Relaxed structures from a DFT study of CH2C(O)CHCHCHCHCH adsorbed on Mo(110)

They can include metastable forms and reference structures, such as a clean host or a free molecule. Learned potentials proposed many of the starting structures, and made any amorphous part.

A slab (C7H7Mo64O), relaxed in rev-vdW-DF2 with the first 32 atoms held:
79
Lattice="10.9074 0 0 -3.6358 10.2836 0 0 0 22.5" pbc="T T F"
Mo 0 0 6
Mo 2.727 0 6
Mo 5.454 0 6
Mo 8.181 0 6
Mo -0.909 2.571 6
Mo 1.818 2.571 6
Mo 4.545 2.571 6
Mo 7.272 2.571 6
Mo -1.818 5.142 6
Mo 0.909 5.142 6
Mo 3.636 5.142 6
Mo 6.363 5.142 6
Mo -2.727 7.713 6
Mo 0 7.713 6
Mo 2.727 7.713 6
Mo 5.454 7.713 6
Mo 0.909 1.285 8.226
Mo 3.636 1.285 8.226
Mo 6.363 1.285 8.226
Mo 9.089 1.285 8.226
Mo 0 3.856 8.226
Mo 2.727 3.856 8.226
Mo 5.454 3.856 8.226
Mo 8.181 3.856 8.226
Mo -0.909 6.427 8.226
Mo 1.818 6.427 8.226
Mo 4.545 6.427 8.226
Mo 7.272 6.427 8.226
Mo -1.818 8.998 8.226
Mo 0.909 8.998 8.226
Mo 3.636 8.998 8.226
Mo 6.363 8.998 8.226
Mo 8.186 0.023 10.432
Mo 1.827 2.558 10.434
Mo 7.275 2.594 10.425
Mo -0.01 7.704 10.443
Mo 5.459 7.728 10.445
Mo -0.898 2.571 10.459
Mo 4.561 2.562 10.499
Mo 0.909 5.134 10.466
Mo 3.638 5.138 10.479
Mo 9.085 5.142 10.463
Mo 6.341 5.162 10.476
Mo -2.724 7.713 10.456
Mo 2.74 7.705 10.49
Mo -3.626 10.277 10.457
Mo -0.891 10.276 10.476
Mo 1.83 10.266 10.505
Mo 0.933 1.272 12.603
Mo 3.511 1.288 12.647
Mo 9.12 1.28 12.56
Mo -0.011 3.833 12.58
Mo 5.499 3.763 12.647
Mo 2.766 3.869 12.65
Mo 8.207 3.871 12.573
Mo -0.937 6.412 12.603
Mo 1.704 6.433 12.615
Mo 7.249 6.414 12.617
Mo -1.84 8.954 12.596
Mo 6.397 8.985 12.589
Mo 6.489 1.3 12.69
Mo 3.675 8.934 12.659
Mo 0.897 8.97 12.695
Mo 4.592 6.379 12.755
C 2.944 5.58 14.158
O 4.377 0.323 14.326
H 2.86 4.534 14.62
C 5.61 0.812 14.683
C 5.837 2.245 14.73
C 2.791 8.714 14.674
C 3.942 7.815 14.824
C 3.037 10.149 14.806
H 4.933 2.84 14.942
C 3.87 6.372 14.909
H 1.798 8.315 14.958
H 7.589 0.197 15.303
H 6.711 2.552 15.313
H 4.804 8.245 15.346
H 4.55 5.891 15.623

A slab (C7H7Mo64O), relaxed in rev-vdW-DF2 with the first 32 atoms held:
79
Lattice="10.9074 0 0 -3.6358 10.2836 0 0 0 22.5" pbc="T T F"
Mo 0 0 6
Mo 2.727 0 6
Mo 5.454 0 6
Mo 8.181 0 6
Mo -0.909 2.571 6
Mo 1.818 2.571 6
Mo 4.545 2.571 6
Mo 7.272 2.571 6
Mo -1.818 5.142 6
Mo 0.909 5.142 6
Mo 3.636 5.142 6
Mo 6.363 5.142 6
Mo -2.727 7.713 6
Mo 0 7.713 6
Mo 2.727 7.713 6
Mo 5.454 7.713 6
Mo 0.909 1.285 8.226
Mo 3.636 1.285 8.226
Mo 6.363 1.285 8.226
Mo 9.089 1.285 8.226
Mo 0 3.856 8.226
Mo 2.727 3.856 8.226
Mo 5.454 3.856 8.226
Mo 8.181 3.856 8.226
Mo -0.909 6.427 8.226
Mo 1.818 6.427 8.226
Mo 4.545 6.427 8.226
Mo 7.272 6.427 8.226
Mo -1.818 8.998 8.226
Mo 0.909 8.998 8.226
Mo 3.636 8.998 8.226
Mo 6.363 8.998 8.226
Mo 6.386 5.147 10.428
Mo 5.455 7.71 10.448
Mo -0.931 10.278 10.438
Mo 1.785 10.261 10.44
Mo 4.518 10.27 10.437
Mo 10.895 0.006 10.46
Mo -0.898 2.577 10.502
Mo 1.817 2.571 10.494
Mo 4.559 2.562 10.478
Mo 7.273 2.565 10.485
Mo -1.8 5.134 10.475
Mo 0.919 5.145 10.454
Mo 3.653 5.136 10.476
Mo -2.722 7.721 10.451
Mo 0 7.705 10.473
Mo 2.732 7.701 10.461
Mo 2.733 3.914 12.624
Mo 8.162 3.961 12.605
Mo 1.835 6.424 12.609
Mo 4.56 6.448 12.615
Mo -0.874 6.465 12.563
Mo 7.278 6.46 12.581
Mo 3.635 8.945 12.573
Mo 0.933 8.99 12.573
Mo 6.387 8.982 12.607
Mo -1.816 9.065 12.596
Mo 9.089 1.162 12.67
Mo 0.978 1.28 12.666
Mo 3.696 1.328 12.671
Mo 6.399 1.282 12.681
Mo 0.018 3.805 12.749
Mo 5.485 3.932 12.668
C 4.044 2.955 14.138
O 9.358 3.817 14.384
C 5.026 1.93 14.57
C 6.447 2.37 14.609
C 0.341 2.474 14.682
C 9.781 2.558 14.703
C 7.478 1.347 14.786
H 3.359 3.341 14.926
H 6.644 3.417 14.902
H 0.748 1.473 14.953
C 8.916 1.478 14.963
H 7.104 0.411 15.221
H 4.729 1.189 15.333
H 0.852 3.245 15.274
H 9.402 0.613 15.422

A slab (C7H7Mo64O), relaxed in rev-vdW-DF2 with the first 32 atoms held:
79
Lattice="10.9074 0 0 -3.6358 10.2836 0 0 0 22.5" pbc="T T F"
Mo 0 0 6
Mo 2.727 0 6
Mo 5.454 0 6
Mo 8.181 0 6
Mo -0.909 2.571 6
Mo 1.818 2.571 6
Mo 4.545 2.571 6
Mo 7.272 2.571 6
Mo -1.818 5.142 6
Mo 0.909 5.142 6
Mo 3.636 5.142 6
Mo 6.363 5.142 6
Mo -2.727 7.713 6
Mo 0 7.713 6
Mo 2.727 7.713 6
Mo 5.454 7.713 6
Mo 0.909 1.285 8.226
Mo 3.636 1.285 8.226
Mo 6.363 1.285 8.226
Mo 9.089 1.285 8.226
Mo 0 3.856 8.226
Mo 2.727 3.856 8.226
Mo 5.454 3.856 8.226
Mo 8.181 3.856 8.226
Mo -0.909 6.427 8.226
Mo 1.818 6.427 8.226
Mo 4.545 6.427 8.226
Mo 7.272 6.427 8.226
Mo -1.818 8.998 8.226
Mo 0.909 8.998 8.226
Mo 3.636 8.998 8.226
Mo 6.363 8.998 8.226
Mo 10.896 0 10.438
Mo -1.82 5.154 10.444
Mo 3.654 5.162 10.428
Mo 2.734 7.704 10.447
Mo 1.812 10.269 10.429
Mo 2.712 0.001 10.462
Mo 8.164 0.009 10.484
Mo 1.813 2.562 10.464
Mo 4.531 2.569 10.474
Mo 7.26 2.59 10.5
Mo 9.988 2.57 10.493
Mo 0.912 5.138 10.476
Mo 6.378 5.143 10.467
Mo -2.724 7.713 10.471
Mo -0.001 7.714 10.461
Mo 5.452 7.713 10.465
Mo 3.671 1.213 12.648
Mo 9.22 1.285 12.643
Mo -0.077 3.949 12.587
Mo -0.93 6.414 12.629
Mo 1.818 6.444 12.601
Mo 7.294 6.392 12.593
Mo 4.535 6.484 12.59
Mo 0.873 8.949 12.564
Mo -1.835 8.984 12.585
Mo 3.683 9.006 12.636
Mo 6.377 9.046 12.592
Mo 6.271 1.194 12.685
Mo 0.93 1.373 12.671
Mo 2.693 3.916 12.702
Mo 5.377 3.906 12.665
Mo 8.129 3.863 12.704
C 2.47 2.19 14.166
O 8.008 2.198 14.249
H 1.504 1.764 14.621
C 6.952 0.05 14.665
C 6.909 1.504 14.726
C 5.649 2.146 14.87
C 2.809 3.397 14.884
C 5.43 3.574 14.874
C 4.08 4.097 14.871
H 4.315 9.901 14.86
H 2.52 9.855 15.245
H 4.853 1.51 15.272
H 6.191 4.221 15.319
H 4 5.115 15.27
H 2.031 3.865 15.502
